Relaxed structures: Pnma CaTiO3(100) on I-42d CuGaS2(110)

2 cells of CaTiO3(100) on 2 of CuGaS2(110), with [010] along [1-10]; the film is strained by −1.5% and −2.5% in the plane and +1.6% along its normal. The learned potential PET-MAD placed the film on the substrate, for up to three pairs of terminations. DFT then relaxed up to 6 Å on each side of the interface, with the rest of the substrate held and the rest of the film rigid, and the same atoms of each slab alone.

The interface (28 Ca, 24 Cu, 24 Ga, 84 O, 48 S and 28 Ti atoms), relaxed in r2SCAN+rVV10:
236
Lattice="4.3727 6.0972 0 -8.5019 6.0972 0 0 0 56" pbc="T T F"
S -3.189 2.337 7.42
S -5.254 8.434 7.42
S -7.486 5.406 7.744
S -1.048 5.406 7.744
Cu -1.369 3.237 8.273
Ga -5.573 6.471 8.265
Ga 0.864 6.471 8.265
Cu -3.434 9.334 8.273
Cu -6.149 8.968 9.441
Cu 0.289 8.968 9.441
S -4.242 5.25 9.619
S 2.195 5.25 9.619
Ga -2.126 6.092 9.617
Ga 4.312 6.092 9.617
S 0.088 2.283 9.652
S -1.976 8.38 9.652
S -3.174 2.287 11.486
Ga -1.013 3.061 11.496
S -7.455 5.346 11.503
S -1.018 5.346 11.503
Cu -5.294 6.093 11.481
Cu 1.143 6.093 11.481
S -5.239 8.384 11.486
Ga -3.078 9.158 11.496
Cu 0 0 13.372
S 0.029 2.285 13.374
Ga -4.251 3.049 13.372
Ga 2.186 3.049 13.372
S -4.22 5.337 13.37
S 2.218 5.337 13.37
Cu -2.065 6.097 13.372
S -2.035 8.382 13.374
S -3.187 2.288 15.249
Cu -1.032 3.049 15.248
S -1.003 5.334 15.246
Ga -5.283 6.097 15.248
Ga 1.154 6.097 15.248
S -5.252 8.385 15.249
Cu -3.097 9.146 15.248
S -3.067 11.431 15.246
Ga 0 0 17.123
S 0.031 2.288 17.122
Cu -4.251 3.049 17.123
Cu 2.186 3.049 17.123
S -4.221 5.334 17.125
S 2.216 5.334 17.125
Ga -2.065 6.097 17.123
S -2.033 8.385 17.122
Ga -1.032 3.049 18.999
S -7.438 5.337 19.001
S -1.001 5.337 19.001
Cu -5.283 6.097 18.999
Cu 1.154 6.097 18.999
S -5.254 8.382 18.997
S 1.183 8.382 18.997
Ga -3.097 9.146 18.999
Cu 0 0 20.875
S 0.029 2.285 20.877
Ga -4.251 3.049 20.875
Ga 2.186 3.049 20.875
S -4.22 5.337 20.873
S 2.218 5.337 20.873
Cu -2.065 6.097 20.875
S -2.035 8.382 20.877
S -1.003 5.334 22.749
S -3.067 11.431 22.749
S -3.187 2.288 22.752
Cu -1.032 3.049 22.751
Ga -5.283 6.097 22.751
Ga 1.154 6.097 22.751
S -5.252 8.385 22.752
Cu -3.097 9.146 22.751
S 0.031 2.286 24.624
Cu -4.253 3.069 24.62
S -4.237 5.345 24.645
S 2.22 5.318 24.614
Ga -2.075 6.088 24.63
S -2.023 8.382 24.61
Cu -6.319 9.136 24.628
Ga -4.129 12.191 24.634
Ga -1.026 3.041 26.504
S -1.014 5.331 26.514
Cu 1.142 6.059 26.476
S -5.246 8.344 26.489
S 1.198 8.341 26.462
Ga -3.105 9.147 26.467
S -3.081 11.436 26.527
Cu -5.275 6.049 26.584
Ga 2.276 3.211 28.287
Ga 0.09 9.109 28.276
S 0.097 2.292 28.374
S 2.081 5.425 28.42
Cu -2.147 6.102 28.357
Cu 4.241 6.094 28.366
S -2.101 8.396 28.357
S -4.252 5.263 28.463
O 0.817 8.438 29.896
O -5.493 8.638 29.907
O -1.123 5.492 30.048
O -3.357 11.37 30.049
Ca -1.425 3.245 30.581
Ca -5.71 6.311 30.557
Ca 0.866 6.248 30.926
Ca -3.405 9.255 30.992
O -1.55 7.954 31.204
O 2.691 4.892 31.297
Ti 4.126 6.133 31.264
Ti -2.266 6.175 31.265
Ti -0.168 9.229 31.345
O 1.007 1.498 31.362
Ti 1.927 3.189 31.352
O -3.186 4.496 31.434
O -1.568 1.365 32.027
O 0.32 3.95 32.046
O -5.777 4.407 32.037
O -3.947 7.01 32.023
O 0.47 8.48 32.849
O -1.409 5.848 32.858
O -5.685 8.871 32.854
O -3.749 11.554 32.853
O -3.049 9.017 33.645
Ca 0.854 1.592 33.724
Ca -3.375 4.641 33.745
O 1.212 5.962 33.685
Ti -0.167 4.663 33.787
Ti -4.403 7.669 33.754
Ti 2.035 7.678 33.755
Ti -2.246 10.739 33.788
O -1.56 3.332 33.964
O -5.815 6.384 33.968
Ca 3.071 4.629 34.173
Ca -1.19 7.683 34.185
O -0.976 0.939 34.955
O 0.885 3.546 34.963
O -5.233 3.994 34.96
O -3.358 6.599 34.954
O 0.94 8.105 35.45
O -5.149 8.58 35.449
O -3.306 11.141 35.45
O -0.9 5.528 35.454
Ca -1.231 3.098 36.314
Ca -5.482 6.147 36.314
O 2.694 4.898 36.475
O -1.557 7.947 36.475
Ti 1.94 3.132 36.589
Ti -2.311 6.181 36.589
Ti 4.124 6.18 36.588
Ti -0.127 9.229 36.588
O -3.069 4.414 36.702
O -7.32 7.463 36.702
Ca 0.857 6.215 36.861
Ca -3.394 9.263 36.861
O -1.317 1.231 37.743
O 0.508 3.775 37.744
O -5.568 4.28 37.743
O -3.742 6.824 37.744
O -1.253 5.802 38.198
O 0.568 8.347 38.198
O -5.504 8.851 38.198
O -3.683 11.396 38.198
Ca 0.795 1.642 39.081
Ca -3.456 4.691 39.081
O 1.243 5.939 39.241
O -3.008 8.988 39.241
Ti -0.187 4.656 39.353
Ti -4.438 7.705 39.353
Ti 2 7.706 39.352
Ti -2.251 10.755 39.352
O -1.618 3.374 39.467
O -5.869 6.423 39.467
Ca 3.08 4.622 39.626
Ca -1.171 7.671 39.626
O -0.943 0.964 40.507
O 0.88 3.507 40.508
O -5.194 4.013 40.507
O -3.371 6.556 40.508
O -0.883 5.537 40.966
O 0.939 8.083 40.963
O -5.133 8.586 40.966
O -3.312 11.131 40.963
Ca -1.231 3.098 41.845
Ca -5.482 6.147 41.845
O 2.694 4.898 42.006
O -1.557 7.947 42.006
Ti 1.94 3.132 42.12
Ti -2.311 6.181 42.12
Ti 4.124 6.18 42.119
Ti -0.127 9.229 42.119
O -3.069 4.414 42.233
O -7.32 7.463 42.233
Ca 0.857 6.215 42.391
Ca -3.394 9.263 42.391
O -1.317 1.231 43.273
O 0.508 3.775 43.274
O -5.568 4.28 43.273
O -3.742 6.824 43.274
O -1.248 5.82 43.73
O 0.555 8.338 43.73
O -5.499 8.868 43.73
O -3.696 11.386 43.73
Ca 0.763 1.666 44.561
Ca -3.488 4.715 44.561
O 1.25 5.934 44.79
O -3.001 8.983 44.79
Ti -0.236 4.705 44.903
Ti 1.938 7.737 44.901
Ti -4.487 7.754 44.903
Ti -2.313 10.786 44.901
O -1.598 3.36 44.986
O -5.849 6.409 44.986
Ca 3.089 4.614 45.189
Ca -1.162 7.663 45.189
O -0.917 0.893 46.002
O 0.959 3.506 46.002
O -5.168 3.942 46.002
O -3.292 6.555 46.002
O -0.89 5.465 46.485
O 1.006 8.111 46.484
O -5.141 8.514 46.485
O -3.245 11.16 46.484
Ca -1.349 3.183 47.413
Ca -5.6 6.232 47.413
Ti 1.71 3.21 47.645
Ti -2.542 6.258 47.645
Ti 3.98 6.375 47.644
Ti -0.271 9.424 47.644
O 3.046 4.647 47.846
O -1.205 7.696 47.846
Ca 0.819 6.244 47.889
Ca -3.432 9.293 47.889
O -3.112 4.448 47.98
O -7.363 7.497 47.98
O -1.596 1.166 48.563
O 0.481 4.061 48.563
O -5.847 4.214 48.563
O -3.77 7.11 48.563

The strained slab of Pnma CaTiO3(100) alone (28 Ca, 84 O and 28 Ti atoms), relaxed in r2SCAN+rVV10:
140
Lattice="4.3727 6.0972 0 -8.5019 6.0972 0 0 0 32" pbc="T T F"
O -0.863 5.26 6.788
O 1.201 8.14 6.788
O -5.115 8.309 6.788
O -3.05 11.189 6.788
O 2.715 4.874 7.372
O -1.537 7.923 7.372
O 0.843 1.6 7.533
Ca -1.22 3.079 7.466
O -3.407 4.647 7.534
Ca -5.47 6.127 7.465
Ti 2.16 3.06 7.707
Ti 4.255 5.981 7.707
Ti -2.09 6.109 7.707
Ti 0.004 9.03 7.707
Ca 0.958 6.134 7.955
Ca -3.293 9.183 7.955
O -1.394 1.201 8.859
O 0.503 3.846 8.859
O -5.644 4.25 8.859
O -3.748 6.894 8.859
O -1.334 5.814 9.35
O 0.526 8.407 9.35
O -5.585 8.862 9.35
O -3.725 11.456 9.349
Ca 0.771 1.651 10.14
Ca -3.479 4.7 10.14
O 1.213 5.951 10.376
O -3.038 8.999 10.375
Ti -0.147 4.603 10.454
Ti -4.399 7.651 10.454
Ti 2.053 7.673 10.454
Ti -2.198 10.721 10.454
O -1.64 3.38 10.555
O -5.891 6.429 10.556
Ca 3.1 4.597 10.8
Ca -1.151 7.646 10.8
O -0.935 0.974 11.61
O 0.865 3.484 11.61
O -5.186 4.023 11.61
O -3.385 6.533 11.61
O -0.892 5.534 12.091
O 0.931 8.078 12.09
O -5.143 8.583 12.091
O -3.32 11.126 12.09
Ca -1.228 3.086 12.959
Ca -5.479 6.135 12.959
O 2.698 4.886 13.12
O -1.554 7.934 13.12
Ti 1.943 3.12 13.234
Ti -2.308 6.168 13.234
Ti 4.128 6.168 13.233
Ti -0.123 9.216 13.233
O -3.066 4.402 13.347
O -7.316 7.45 13.347
Ca 0.86 6.202 13.506
Ca -3.391 9.251 13.506
O -1.314 1.219 14.388
O 0.512 3.763 14.389
O -5.565 4.268 14.388
O -3.739 6.811 14.389
O -1.25 5.79 14.843
O 0.572 8.335 14.843
O -5.501 8.839 14.843
O -3.679 11.384 14.843
Ca 0.798 1.63 15.726
Ca -3.453 4.679 15.726
O 1.246 5.927 15.886
O -3.005 8.976 15.886
Ti -0.183 4.644 15.998
Ti -4.434 7.692 15.998
Ti 2.004 7.694 15.996
Ti -2.247 10.743 15.996
O -1.614 3.362 16.111
O -5.865 6.411 16.111
Ca 3.084 4.61 16.271
Ca -1.167 7.659 16.271
O -0.94 0.952 17.152
O 0.884 3.495 17.153
O -5.191 4 17.152
O -3.367 6.544 17.153
O -0.879 5.525 17.61
O 0.942 8.071 17.608
O -5.13 8.573 17.61
O -3.308 11.119 17.608
Ca -1.228 3.086 18.49
Ca -5.479 6.135 18.49
O 2.698 4.886 18.651
O -1.554 7.934 18.651
Ti 1.943 3.12 18.765
Ti -2.308 6.168 18.765
Ti 4.128 6.168 18.764
Ti -0.123 9.216 18.764
O -3.066 4.402 18.878
O -7.316 7.45 18.878
Ca 0.86 6.202 19.036
Ca -3.391 9.251 19.036
O -1.314 1.219 19.918
O 0.512 3.763 19.919
O -5.565 4.268 19.918
O -3.739 6.811 19.919
O -1.245 5.808 20.375
O 0.559 8.325 20.375
O -5.496 8.856 20.375
O -3.692 11.374 20.375
Ca 0.766 1.654 21.206
Ca -3.485 4.702 21.206
O 1.253 5.922 21.434
O -2.998 8.971 21.434
Ti -0.232 4.693 21.548
Ti -4.483 7.742 21.548
Ti 1.941 7.725 21.546
Ti -2.31 10.774 21.546
O -1.595 3.348 21.631
O -5.846 6.397 21.631
Ca 3.092 4.602 21.834
Ca -1.159 7.65 21.834
O -0.913 0.881 22.646
O 0.962 3.494 22.647
O -5.164 3.93 22.646
O -3.289 6.542 22.647
O -0.886 5.453 23.13
O 1.01 8.099 23.129
O -5.137 8.502 23.13
O -3.241 11.148 23.129
Ca -1.346 3.171 24.058
Ca -5.597 6.219 24.058
Ti 1.713 3.197 24.29
Ti -2.538 6.246 24.29
Ti 3.983 6.363 24.289
Ti -0.267 9.412 24.289
O 3.05 4.635 24.491
Ca 0.823 6.232 24.534
O -1.201 7.684 24.491
Ca -3.429 9.281 24.534
O -3.109 4.436 24.625
O -7.359 7.484 24.625
O -1.593 1.153 25.208
O 0.485 4.049 25.208
O -5.844 4.202 25.208
O -3.766 7.097 25.208
